Relaxed surfaces of SnZr3O8 (P1)

Miller indices refer to the conventional cell with roughly a = 5.2 Å, b = 5.2 Å, c = 5.3 Å, alpha = 90.0°, beta = 99.2°, gamma = 90.0°. A slab's termination, or an adsorbate's site, needn't be the most stable one. Unless it was free, the lattice is the bulk crystal's, which may come from another functional.

A (1-10) slab with H2O added as an adsorbate (H2O49Sn6Zr18), relaxed in r2SCAN with the first 24 atoms held:
75
Lattice="-4.8284 7.367 0 -6.0211 -7.367 0 0 0 24.3785" pbc="T T F"
O -7.8 2.805 6.309
O -2.375 2.805 6.309
O -5.835 -4.439 6.473
O -5.238 2.929 6.474
O -8.735 -1.523 6.697
O -3.31 -1.521 6.695
O -6.111 -0.849 6.666
Zr -6.415 1.253 6.708
Zr -0.99 1.255 6.708
O -5.513 6.517 6.668
Zr -7.146 -2.736 6.843
Zr -6.549 4.632 6.843
O -5.386 -6.371 7.98
Zr -4.271 -4.602 7.98
O -4.79 0.995 7.981
Zr -3.676 2.766 7.982
Sn -9.943 -0.998 8.19
Sn -4.518 -0.999 8.189
O -7.547 1.224 8.281
O -2.123 1.225 8.281
O -5.495 -2.806 8.421
O -4.899 4.56 8.423
O -8.094 -3.258 8.529
O -2.67 -3.257 8.529
O -8.65 -0.886 9.814
O -3.226 -0.907 9.797
O -5.937 -0.721 9.949
O -5.341 6.664 9.948
O -8.926 2.31 10.145
O -3.485 2.294 10.119
Zr -7.077 -2.534 10.186
Zr -6.488 4.853 10.17
Zr -7.207 0.998 10.324
Zr -1.752 1.011 10.327
O -6.816 -4.59 10.529
O -6.236 2.773 10.455
O -5.406 -2.721 11.537
O -4.802 4.655 11.485
Zr -9.792 -0.94 11.625
Zr -4.374 -0.94 11.591
Sn -4.634 2.638 11.715
Sn -5.184 -4.731 11.818
O -8.103 -2.364 11.899
O -2.702 -2.414 11.887
O -6.12 -6.562 12.047
O -2.795 0.536 12.014
O -8.255 0.648 12.048
O -5.535 0.801 12.008
O -3.406 2.855 13.312
O -4.033 -4.39 13.526
O -4.091 -1.254 13.614
O -9.486 -1.24 13.631
O -6.103 2.871 13.563
O -6.753 -4.622 13.675
Zr -1.865 1.024 13.809
Zr -7.274 1.113 13.814
Zr -2.538 -2.712 13.931
O -1.419 -1.021 13.893
Zr -7.879 -2.749 13.95
O -6.912 -0.914 13.986
Zr -4.493 2.701 15.064
Sn -5.276 -1.132 15.179
Sn -4.673 6.021 15.167
Zr -5.216 -4.919 15.319
O -5.561 0.872 15.312
O -6.221 -6.728 15.424
O -6.207 -2.9 15.368
O -8.398 1.314 15.39
O -2.936 1.486 15.399
O -5.813 4.395 15.547
O -3.248 4.474 15.527
O -3.599 -2.108 15.891
H -3.813 -2.765 16.595
O -4.69 -4.248 17.162
H -4.072 -4.835 17.61

A (1-10) slab with NH3 added as an adsorbate (H3NO48Sn6Zr18), relaxed in r2SCAN with the first 24 atoms held:
76
Lattice="-4.8284 7.367 0 -6.0211 -7.367 0 0 0 24.3785" pbc="T T F"
O -7.8 2.805 6.309
O -2.375 2.805 6.309
O -5.835 -4.439 6.473
O -5.238 2.929 6.474
O -8.735 -1.523 6.697
O -3.31 -1.521 6.695
O -6.111 -0.849 6.666
Zr -6.415 1.253 6.708
Zr -0.99 1.255 6.708
O -5.513 6.517 6.668
Zr -7.146 -2.736 6.843
Zr -6.549 4.632 6.843
O -5.386 -6.371 7.98
Zr -4.271 -4.602 7.98
O -4.79 0.995 7.981
Zr -3.676 2.766 7.982
Sn -9.943 -0.998 8.19
Sn -4.518 -0.999 8.189
O -7.547 1.224 8.281
O -2.123 1.225 8.281
O -5.495 -2.806 8.421
O -4.899 4.56 8.423
O -8.094 -3.258 8.529
O -2.67 -3.257 8.529
O -8.643 -0.901 9.796
O -3.229 -0.883 9.813
O -5.928 -0.714 9.962
O -5.338 6.664 9.951
O -8.92 2.284 10.116
O -3.499 2.283 10.129
Zr -7.088 -2.518 10.186
Zr -6.495 4.856 10.183
Zr -7.184 0.994 10.321
Zr -1.783 0.989 10.338
O -6.845 -4.595 10.489
O -6.245 2.783 10.491
O -5.406 -2.718 11.519
O -4.802 4.66 11.496
Zr -9.779 -0.93 11.605
Zr -4.367 -0.938 11.637
Sn -5.22 -4.737 11.719
Sn -4.623 2.649 11.737
O -8.109 -2.377 11.908
O -2.71 -2.357 11.893
O -6.132 -6.559 12.048
O -8.202 0.541 12.017
O -5.524 0.815 12.038
O -2.787 0.561 12.068
O -3.973 -4.528 13.306
O -3.385 2.87 13.359
O -9.524 -1.236 13.619
O -6.078 2.905 13.562
O -6.686 -4.523 13.654
O -4.121 -1.254 13.689
Zr -7.25 1.113 13.806
Zr -1.829 1.094 13.854
Zr -7.924 -2.717 13.987
Zr -2.535 -2.749 13.961
O -6.925 -0.925 14.055
O -1.524 -0.946 14.059
Zr -5.056 -4.66 15.091
Zr -4.544 2.746 15.075
Sn -4.671 6.117 15.184
Sn -5.291 -1.183 15.259
O -5.572 0.92 15.253
O -6.15 -6.596 15.376
O -8.362 1.439 15.391
O -3.796 -3.078 15.513
O -2.94 1.516 15.474
O -6.346 -2.875 15.581
O -5.795 4.458 15.589
O -3.269 4.533 15.56
H -3.419 0.17 16.519
N -3.923 -0.666 16.902
H -3.294 -1.462 16.994
H -4.34 -0.43 17.796

A (1-10) slab with NH3 added as an adsorbate (H3NO48Sn6Zr18), relaxed in r2SCAN with the first 24 atoms held:
76
Lattice="-4.8284 7.367 0 -6.0211 -7.367 0 0 0 24.3785" pbc="T T F"
O -6.319 -2.943 6.309
O -3.79 -2.907 6.32
O -5.721 4.424 6.309
O -3.193 4.46 6.32
O -6.012 -6.621 6.526
O -5.417 0.747 6.527
O -8.204 1.509 6.477
O -2.779 1.509 6.476
Zr -4.98 -4.704 6.737
Sn -5.196 -1.298 6.656
Zr -4.382 2.664 6.737
Sn -4.599 6.069 6.655
Zr -7.865 -2.76 7.926
Zr -2.44 -2.759 7.925
O -6.78 -0.999 7.913
O -1.354 -0.999 7.911
Zr -7.14 1.034 8.099
Zr -1.716 1.033 8.098
O -9.392 -1.226 8.184
O -3.967 -1.225 8.184
O -6.565 -4.54 8.251
O -5.969 2.828 8.252
O -3.878 -4.497 8.512
O -3.281 2.869 8.513
O -6.057 -6.575 9.824
O -8.143 0.546 9.849
O -2.729 0.552 9.833
O -5.46 0.792 9.83
O -8.066 -2.381 9.983
O -2.642 -2.384 9.978
Sn -5.138 -4.734 10.109
Sn -4.537 2.63 10.115
Zr -4.291 -0.95 10.237
Zr -9.71 -0.949 10.248
O -5.336 -2.717 10.329
O -4.732 4.649 10.331
O -6.77 -4.596 11.349
O -6.168 2.772 11.355
Zr -1.689 0.982 11.527
Zr -7.112 0.99 11.552
Zr -7.007 -2.516 11.665
O -8.863 2.256 11.749
Zr -6.406 4.861 11.658
O -3.442 2.258 11.759
O -5.859 -0.719 11.922
O -5.262 6.65 11.913
O -8.588 -0.909 12.093
O -3.167 -0.895 12.065
O -8.023 -3.249 13.308
O -7.419 4.125 13.28
O -5.395 -2.867 13.401
O -4.801 4.536 13.445
O -7.416 1.227 13.589
O -1.98 1.217 13.553
Sn -4.447 -1.04 13.716
Sn -9.838 -1.057 13.762
Zr -4.17 -4.613 13.887
Zr -3.594 2.735 13.922
O -10.057 0.938 13.975
O -4.638 0.947 13.999
Zr -7.02 -2.805 14.967
Zr -6.47 4.601 14.981
O -6.029 -0.936 15.123
Zr -0.904 1.208 15.147
O -3.207 -1.529 15.187
Zr -6.337 1.246 15.211
O -5.409 6.487 15.237
O -8.646 -1.597 15.273
O -5.746 -4.464 15.405
O -5.157 2.925 15.424
O -7.715 2.881 15.528
O -2.278 2.763 15.554
H -8.174 -0.299 16.512
N -7.618 0.423 17.015
H -8.234 1.146 17.37
H -7.16 -0.034 17.794

A (1-10) slab with NH3 added as an adsorbate (H3NO48Sn6Zr18), relaxed in r2SCAN with the first 24 atoms held:
76
Lattice="-4.8284 7.367 0 -6.0211 -7.367 0 0 0 24.3785" pbc="T T F"
O -7.8 2.805 6.309
O -2.375 2.805 6.309
O -5.835 -4.439 6.473
O -5.238 2.929 6.474
O -8.735 -1.523 6.697
O -3.31 -1.521 6.695
O -6.111 -0.849 6.666
Zr -6.415 1.253 6.708
Zr -0.99 1.255 6.708
O -5.513 6.517 6.668
Zr -7.146 -2.736 6.843
Zr -6.549 4.632 6.843
O -5.386 -6.371 7.98
Zr -4.271 -4.602 7.98
O -4.79 0.995 7.981
Zr -3.676 2.766 7.982
Sn -9.943 -0.998 8.19
Sn -4.518 -0.999 8.189
O -7.547 1.224 8.281
O -2.123 1.225 8.281
O -5.495 -2.806 8.421
O -4.899 4.56 8.423
O -8.094 -3.258 8.529
O -2.67 -3.257 8.529
O -8.64 -0.907 9.798
O -3.229 -0.881 9.809
O -5.93 -0.715 9.962
O -5.33 6.666 9.953
O -8.922 2.273 10.12
O -3.494 2.288 10.131
Zr -7.088 -2.518 10.189
Zr -6.492 4.855 10.186
Zr -7.177 0.997 10.329
Zr -1.778 0.986 10.309
O -6.837 -4.604 10.484
O -6.238 2.788 10.489
O -5.401 -2.718 11.507
O -4.783 4.66 11.496
Zr -9.758 -0.935 11.616
Zr -4.374 -0.942 11.647
Sn -5.217 -4.733 11.724
Sn -4.615 2.652 11.745
O -8.088 -2.37 11.924
O -2.715 -2.346 11.888
O -8.181 0.533 12.027
O -2.779 0.557 12.042
O -5.511 0.821 12.031
O -6.14 -6.567 12.073
O -3.97 -4.522 13.303
O -3.37 2.835 13.393
O -6.085 2.952 13.516
O -6.678 -4.529 13.588
O -9.497 -1.217 13.627
O -4.147 -1.236 13.703
Zr -1.771 1.083 13.745
Zr -7.233 1.111 13.842
Zr -7.91 -2.705 14.019
Zr -2.57 -2.721 13.962
O -1.499 -0.934 14.001
O -6.899 -0.915 14.173
Zr -5.075 -4.663 15.078
Zr -4.631 2.808 15.053
O -5.55 1.03 15.216
Sn -4.675 6.135 15.175
O -6.163 -6.588 15.34
Sn -5.25 -1.237 15.363
O -8.363 1.447 15.399
O -3.83 -3.064 15.506
O -6.372 -2.965 15.541
O -2.904 1.52 15.509
O -5.827 4.484 15.558
O -3.293 4.559 15.564
H -3.095 0.801 16.149
N -4.223 -0.629 17.022
H -3.902 -1.446 17.533
H -4.809 -0.075 17.636
